Relaxed crystal structures

Sc2Co21B6 (Fm-3m), relaxed in r2SCAN:
{"group": "Fm-3m", "cell": {"a": 10.526}, "sites": [["Co", "4a", 0, 0, 0], ["Co", "32f", 0.3868, 0.3868, 0.3868], ["Co", "48h", 0, 0.1719, 0.1719], ["Sc", "8c", 0.25, 0.25, 0.25], ["B", "24e", 0.2684, 0, 0]]}

Ta3Co20B6 (Fm-3m), relaxed in r2SCAN:
{"group": "Fm-3m", "cell": {"a": 10.512}, "sites": [["Ta", "4a", 0, 0, 0], ["Co", "32f", 0.384, 0.384, 0.384], ["Co", "48h", 0, 0.1738, 0.1738], ["Ta", "8c", 0.25, 0.25, 0.25], ["B", "24e", 0.2684, 0, 0]]}

Pa3Co20B6 (Fm-3m), relaxed in r2SCAN:
{"group": "Fm-3m", "cell": {"a": 10.737}, "sites": [["Pa", "4a", 0, 0, 0], ["Co", "32f", 0.386, 0.386, 0.386], ["Co", "48h", 0, 0.1736, 0.1736], ["Pa", "8c", 0.25, 0.25, 0.25], ["B", "24e", 0.2744, 0, 0]]}

La5Co21B3 (Cm), relaxed in r2SCAN:
{"group": "Cm", "cell": {"a": 8.928, "b": 5.063, "c": 17.584, "beta": 90.09}, "sites": [["La", "2a", 0, 0, 0], ["La", "2a", 0.0016, 0, 0.1893], ["La", "2a", 0.0052, 0, 0.6017], ["La", "2a", 0.0081, 0, 0.3852], ["La", "2a", 0.9891, 0, 0.8005], ["Co", "2a", 0.3324, 0, 0.607], ["Co", "2a", 0.3338, 0, 0.9961], ["Co", "2a", 0.3392, 0, 0.3863], ["Co", "2a", 0.4958, 0, 0.887], ["Co", "2a", 0.4973, 0, 0.7154], ["Co", "2a", 0.5019, 0, 0.1114], ["Co", "2a", 0.5021, 0, 0.2728], ["Co", "2a", 0.5048, 0, 0.4951], ["Co", "2a", 0.6662, 0, 0.9974], ["Co", "2a", 0.6717, 0, 0.6048], ["Co", "2a", 0.6726, 0, 0.3855], ["Co", "4b", 0.2451, 0.2447, 0.8864], ["Co", "4b", 0.246, 0.2445, 0.7163], ["Co", "4b", 0.2516, 0.2501, 0.109], ["Co", "4b", 0.2525, 0.2502, 0.2733], ["Co", "4b", 0.2574, 0.2522, 0.4944], ["B", "2a", 0.3354, 0, 0.1903], ["B", "2a", 0.6605, 0, 0.801], ["B", "2a", 0.6681, 0, 0.1904]]}

Mn8Co13Sb8 (F-43m), relaxed in r2SCAN:
{"group": "F-43m", "cell": {"a": 11.837}, "sites": [["Co", "4a", 0, 0, 0], ["Co", "24f", 0.2474, 0, 0], ["Co", "24g", -0.0006, 0.25, 0.25], ["Mn", "16e", 0.1268, 0.1268, 0.1268], ["Mn", "16e", 0.6222, 0.6222, 0.6222], ["Sb", "16e", 0.3742, 0.3742, 0.3742], ["Sb", "16e", 0.8708, 0.8708, 0.8708]]}

Mn8Co13Sb8 (R3m), relaxed in r2SCAN:
{"group": "R3m", "cell": {"a": 8.349, "c": 20.368}, "sites": [["Co", "3a", 0, 0, 0], ["Co", "3a", 0, 0, 0.5001], ["Co", "9b", 0.5003, 0.4997, -0.0002], ["Co", "3a", 0, 0, 0.2524], ["Co", "3a", 0, 0, 0.7466], ["Co", "9b", 0.4974, 0.5026, 0.2521], ["Co", "9b", 0.5018, 0.4982, 0.7476], ["Mn", "3a", 0, 0, 0.126], ["Mn", "3a", 0, 0, 0.6244], ["Mn", "9b", 0.5022, 0.4978, 0.1275], ["Mn", "9b", 0.4987, 0.5013, 0.6215], ["Sb", "3a", 0, 0, 0.3747], ["Sb", "3a", 0, 0, 0.8718], ["Sb", "9b", 0.5, 0.5, 0.3796], ["Sb", "9b", 0.495, 0.505, 0.8723]]}

Mn8Co13Sb8 (I-4m2), relaxed in r2SCAN:
{"group": "I-4m2", "cell": {"a": 8.351, "c": 11.802}, "sites": [["Mn", "8i", 0.2467, 0, 0.6249], ["Mn", "8i", 0.2551, 0, 0.1267], ["Co", "2a", 0, 0, 0], ["Co", "2b", 0, 0, 0.5], ["Co", "2c", 0, 0.5, 0.25], ["Co", "4f", 0, 0.5, 0.0035], ["Co", "8g", 0.2499, 0.2499, 0], ["Co", "8h", 0.247, 0.747, 0.25], ["Sb", "8i", 0.2404, 0, 0.8704], ["Sb", "8i", 0.2494, 0, 0.3676]]}

Mn8Co13As8 (I-4m2), relaxed in r2SCAN:
{"group": "I-4m2", "cell": {"a": 7.98, "c": 11.29}, "sites": [["Mn", "8i", 0.2389, 0, 0.6298], ["Mn", "8i", 0.2525, 0, 0.134], ["Co", "2a", 0, 0, 0], ["Co", "2b", 0, 0, 0.5], ["Co", "2c", 0, 0.5, 0.25], ["Co", "4f", 0, 0.5, 0.0042], ["Co", "8g", 0.2488, 0.2488, 0], ["Co", "8h", 0.2465, 0.7465, 0.25], ["As", "8i", 0.2432, 0, 0.8727], ["As", "8i", 0.2519, 0, 0.3712]]}
